Relaxed surfaces of PtAgBi2 (P-3m1)

Miller indices refer to the conventional cell with roughly a = 4.5 Å, c = 5.7 Å. A slab's termination, or an adsorbate's site, needn't be the most stable one. Unless it was free, the lattice is the bulk crystal's, which may come from another functional.

A (10-10) slab (4 Ag, 8 Bi and 4 Pt atoms), relaxed in r2SCAN+rVV10:
16
Lattice="4.4327 0 0 0 5.6674 0 0 0 28.5356" pbc="T T F"
Bi 0 4.522 7.383
Ag 2.216 2.715 8.409
Pt 2.216 5.549 8.626
Bi 0 1.213 9.72
Bi 2.216 4.361 11.138
Pt 0 5.631 12.334
Ag 0 2.798 12.386
Bi 2.216 1.219 13.593
Bi 0 4.449 14.943
Pt 2.216 0.036 16.202
Ag 2.216 2.869 16.15
Bi 0 1.306 17.397
Bi 2.216 4.454 18.815
Pt 0 0.119 19.909
Ag 0 2.952 20.126
Bi 2.216 1.146 21.152

A (01-11) slab (10 Ag, 20 Bi and 10 Pt atoms), relaxed in r2SCAN+rVV10:
40
Lattice="7.195 0 0 2.7309 8.4342 0 0 0 30.3516" pbc="T T F"
Bi 8.127 6.946 7.936
Bi 6.417 2.533 8.431
Pt 8.396 4.384 8.933
Pt 3.032 8.431 9.001
Bi 2.394 1.879 9.105
Bi 3.616 5.646 9.103
Ag 5.756 7.518 9.243
Ag 5.047 0.717 10.332
Ag 6.205 4.919 10.38
Bi 1.725 4.105 11.666
Bi 3.161 8.313 11.702
Pt 2.729 1.475 11.923
Pt 4.044 5.658 11.962
Bi 5.069 2.998 12.32
Bi 6.425 7.242 12.375
Ag 7.703 2.173 13.62
Ag 9.062 6.391 13.626
Bi 3.132 1.314 14.772
Bi 4.503 5.53 14.783
Pt 5.457 2.887 15.162
Pt 6.832 7.112 15.189
Bi 6.426 0.251 15.58
Bi 7.786 4.469 15.568
Ag 3.227 3.608 16.726
Ag 4.586 7.826 16.731
Bi 5.864 2.757 17.977
Bi 7.22 7.001 18.032
Pt 6.829 0.09 18.429
Pt 8.245 4.34 18.389
Bi 1.932 1.686 18.65
Bi 3.369 5.894 18.686
Ag 4.511 0.848 20.02
Ag 6.084 5.079 19.972
Ag 6.533 2.481 21.108
Bi 1.478 4.353 21.248
Bi 2.7 8.12 21.246
Pt 2.061 1.568 21.35
Pt 3.893 5.615 21.418
Bi 5.872 7.465 21.92
Bi 4.162 3.053 22.416

A (02-21) slab (14 Ag, 28 Bi and 14 Pt atoms), relaxed in r2SCAN+rVV10:
56
Lattice="8.8653 0 0 -2.2163 11.9672 0 0 0 27.1858" pbc="T T F"
Bi -0.175 10.487 7.422
Bi 4.561 10.511 7.403
Pt 2.186 11.472 8.333
Pt -0.017 0.112 8.479
Ag 2.188 8.815 8.643
Bi 2.45 1.439 8.809
Bi 6.366 1.444 8.763
Bi -0.054 5.528 8.849
Ag 6.612 9.223 9.023
Bi 4.43 5.296 9.122
Ag -0.034 2.79 9.482
Pt 2.177 6.542 10.085
Pt 6.627 6.654 10.09
Ag 2.255 3.884 10.748
Bi 4.37 8.225 10.673
Bi 0.007 8.256 10.703
Ag 6.599 3.951 10.761
Bi 2.219 11.582 11.059
Bi 6.657 11.608 11.125
Pt 2.23 1.237 11.748
Pt 6.647 1.257 11.67
Bi 4.438 2.807 12.514
Bi 0.005 2.778 12.635
Ag 4.431 10.518 12.736
Bi 2.199 6.25 12.83
Bi 6.658 6.277 12.815
Ag 0.016 10.544 12.778
Pt 0.002 7.846 13.594
Pt 4.43 7.815 13.592
Ag 0.002 5.144 14.449
Ag 4.417 5.117 14.408
Bi 2.233 9.412 14.356
Bi 6.64 9.384 14.371
Bi 6.644 0.917 14.55
Bi 2.211 0.887 14.672
Pt 4.419 2.457 15.438
Pt 0.002 2.437 15.516
Bi 2.214 4.079 16.127
Bi 6.641 4.054 16.061
Ag -2.167 11.711 16.425
Ag 2.177 11.777 16.437
Bi 0.062 7.437 16.512
Bi 4.426 7.405 16.483
Pt 6.671 9.007 17.096
Pt 2.256 9.12 17.1
Ag 6.683 0.904 17.704
Bi 0.003 10.366 18.064
Ag 6.685 6.439 18.163
Bi 4.487 10.133 18.337
Bi 0.283 2.251 18.423
Bi 4.198 2.256 18.377
Ag 2.245 6.847 18.542
Pt 6.666 3.582 18.707
Pt 2.246 4.189 18.853
Bi -0.128 5.15 19.783
Bi 4.607 5.174 19.764

A (0001) slab (6 Ag, 12 Bi and 6 Pt atoms), relaxed in r2SCAN+rVV10:
24
Lattice="4.4327 0 0 0 7.6776 0 0 0 31.4622" pbc="T T F"
Ag 0 7.676 7.37
Bi 2.216 1.343 8.795
Bi 0 5.072 8.785
Pt 2.216 3.874 10.032
Pt 0 7.668 10.123
Bi 2.216 6.405 11.236
Bi 0 2.576 11.263
Ag 0 0.015 12.919
Ag 2.216 3.836 12.881
Bi 2.216 1.284 14.509
Bi 0 5.121 14.496
Pt 2.216 3.841 15.721
Pt 0 7.675 15.741
Bi 0 2.555 16.953
Bi 2.216 6.396 16.966
Ag 2.216 3.824 18.543
Ag 0 0.003 18.582
Bi 2.216 1.263 20.2
Bi 0 5.112 20.226
Pt 2.216 3.848 21.339
Pt 0 7.642 21.43
Bi 0 2.496 22.668
Bi 2.216 6.444 22.677
Ag 2.216 3.84 24.092
